Relaxed crystal structures

DyH2 (Fm-3m), relaxed in PBE:
{"group": "Fm-3m", "cell": {"a": 5.201}, "sites": [["Dy", "4a", 0, 0, 0], ["H", "8c", 0.25, 0.25, 0.25]]}

TiH2 (Fm-3m), relaxed in PBE:
{"group": "Fm-3m", "cell": {"a": 4.422}, "sites": [["Ti", "4a", 0, 0, 0], ["H", "8c", 0.25, 0.25, 0.25]]}

VH2 (Fm-3m), relaxed in PBE:
{"group": "Fm-3m", "cell": {"a": 4.209}, "sites": [["V", "4a", 0, 0, 0], ["H", "8c", 0.25, 0.25, 0.25]]}

CrH2 (Fm-3m), relaxed in PBE:
{"group": "Fm-3m", "cell": {"a": 4.144}, "sites": [["Cr", "4a", 0, 0, 0], ["H", "8c", 0.25, 0.25, 0.25]]}

ZrH2 (Fm-3m), relaxed in PBE:
{"group": "Fm-3m", "cell": {"a": 4.807}, "sites": [["Zr", "4a", 0, 0, 0], ["H", "8c", 0.25, 0.25, 0.25]]}

Co2S (Fm-3m), relaxed in PBE:
{"group": "Fm-3m", "cell": {"a": 5.139}, "sites": [["S", "4a", 0, 0, 0], ["Co", "8c", 0.25, 0.25, 0.25]]}

Ni2P (Fm-3m), relaxed in PBE:
{"group": "Fm-3m", "cell": {"a": 5.254}, "sites": [["P", "4a", 0, 0, 0], ["Ni", "8c", 0.25, 0.25, 0.25]]}

Co2Si (Fm-3m), relaxed in PBE:
{"group": "Fm-3m", "cell": {"a": 5.272}, "sites": [["Si", "4a", 0, 0, 0], ["Co", "8c", 0.25, 0.25, 0.25]]}
